Relaxed crystal structures

Rb3Mn2F7 (I4/mmm), relaxed in r2SCAN+U+rVV10:
{"group": "I4/mmm", "cell": {"a": 4.216, "c": 22.162}, "sites": [["Rb", "2a", 0, 0, 0], ["Rb", "4e", 0, 0, 0.1854], ["Mn", "4e", 0, 0, 0.4041], ["F", "2b", 0, 0, 0.5], ["F", "4e", 0, 0, 0.3094], ["F", "8g", 0, 0.5, 0.0947]]}

Rb2MnF5 (P4/mmm), relaxed in r2SCAN+U+rVV10:
{"group": "P4/mmm", "cell": {"a": 5.94, "c": 4.153}, "sites": [["Mn", "1a", 0, 0, 0], ["Rb", "2e", 0, 0.5, 0.5], ["F", "1b", 0, 0, 0.5], ["F", "4j", 0.2219, 0.2219, 0]]}

BiMnF6 (P42/m), relaxed in r2SCAN+U+rVV10:
{"group": "P4_2/m", "cell": {"a": 4.923, "c": 8.11}, "sites": [["Mn", "2a", 0, 0, 0], ["Bi", "2f", 0.5, 0.5, 0.25], ["F", "4j", 0.2676, 0.3468, 0], ["F", "8k", 0.759, 0.1463, 0.1535]]}

NaMnF4 (P2/c), relaxed in r2SCAN+U+rVV10:
{"group": "P2/c", "cell": {"a": 4.904, "b": 5.666, "c": 5.416, "beta": 95.81}, "sites": [["Mn", "2e", 0, 0.1536, 0.25], ["Na", "2f", 0.5, 0.6685, 0.25], ["F", "4g", 0.2141, 0.0836, 0.9197], ["F", "4g", 0.237, 0.3752, 0.3881]]}

CaMnF5 (C2/c), relaxed in r2SCAN:
{"group": "C2/c", "cell": {"a": 9.003, "b": 6.356, "c": 7.884, "beta": 116.23}, "sites": [["Mn", "4a", 0, 0, 0], ["Ca", "4e", 0, 0.5451, 0.25], ["F", "4e", 0, 0.9067, 0.25], ["F", "8f", 0.0105, 0.7032, 0.9685], ["F", "8f", 0.2251, 0.0163, 0.1166]]}

MnSbF8 (P-1), relaxed in r2SCAN+U+rVV10:
{"group": "P-1", "cell": {"a": 4.836, "b": 11.67, "c": 5.364, "alpha": 103.81, "beta": 117.99, "gamma": 92.34}, "sites": [["Mn", "2i", 0.9487, 0.1248, 0.9657], ["Sb", "2i", 0.7214, 0.3282, 0.5029], ["F", "2i", 0.0193, 0.777, 0.2765], ["F", "2i", 0.4608, 0.9076, 0.2567], ["F", "2i", 0.943, 0.0359, 0.2086], ["F", "2i", 0.4121, 0.1786, 0.2344], ["F", "2i", 0.9153, 0.2826, 0.2633], ["F", "2i", 0.442, 0.4057, 0.2502], ["F", "2i", 0.9582, 0.5399, 0.2557], ["F", "2i", 0.4651, 0.6606, 0.2607]]}

MnSbF8 (P-1), relaxed in r2SCAN:
{"group": "P-1", "cell": {"a": 4.959, "b": 11.829, "c": 5.451, "alpha": 103.09, "beta": 118.71, "gamma": 92.49}, "sites": [["Mn", "2i", 0.9447, 0.1241, 0.9728], ["Sb", "2i", 0.7142, 0.3242, 0.5021], ["F", "2i", 0.0338, 0.7799, 0.2721], ["F", "2i", 0.456, 0.9101, 0.2476], ["F", "2i", 0.9495, 0.0328, 0.2072], ["F", "2i", 0.4003, 0.1791, 0.238], ["F", "2i", 0.9009, 0.2759, 0.2681], ["F", "2i", 0.4449, 0.4029, 0.2517], ["F", "2i", 0.9668, 0.5473, 0.2613], ["F", "2i", 0.4662, 0.6625, 0.2651]]}

MnSbF8 (P-1), relaxed in r2SCAN+U+rVV10:
{"group": "P-1", "cell": {"a": 5.149, "b": 5.176, "c": 10.752, "alpha": 90.2, "beta": 102.49, "gamma": 90.83}, "sites": [["Mn", "1a", 0, 0, 0], ["Mn", "1e", 0.5, 0.5, 0], ["Sb", "2i", 0.0809, 0.2536, 0.6804], ["F", "2i", 0.0764, 0.8859, 0.1763], ["F", "2i", 0.1076, 0.4537, 0.2938], ["F", "2i", 0.1974, 0.9079, 0.4325], ["F", "2i", 0.2257, 0.3267, 0.0452], ["F", "2i", 0.2582, 0.4099, 0.5673], ["F", "2i", 0.2863, 0.8271, 0.9731], ["F", "2i", 0.2951, 0.9633, 0.7078], ["F", "2i", 0.365, 0.4008, 0.8235]]}

MnSbF8 (C2/c), relaxed in r2SCAN+U+rVV10:
{"group": "C2/c", "cell": {"a": 7.399, "b": 12.358, "c": 6.07, "beta": 90.54}, "sites": [["Mn", "4a", 0, 0, 0], ["Sb", "4e", 0, 0.2786, 0.25], ["F", "8f", 0.0028, 0.3777, 0.4798], ["F", "8f", 0.0045, 0.1568, 0.4672], ["F", "8f", 0.1655, 0.008, 0.7227], ["F", "8f", 0.2498, 0.2606, 0.2464]]}
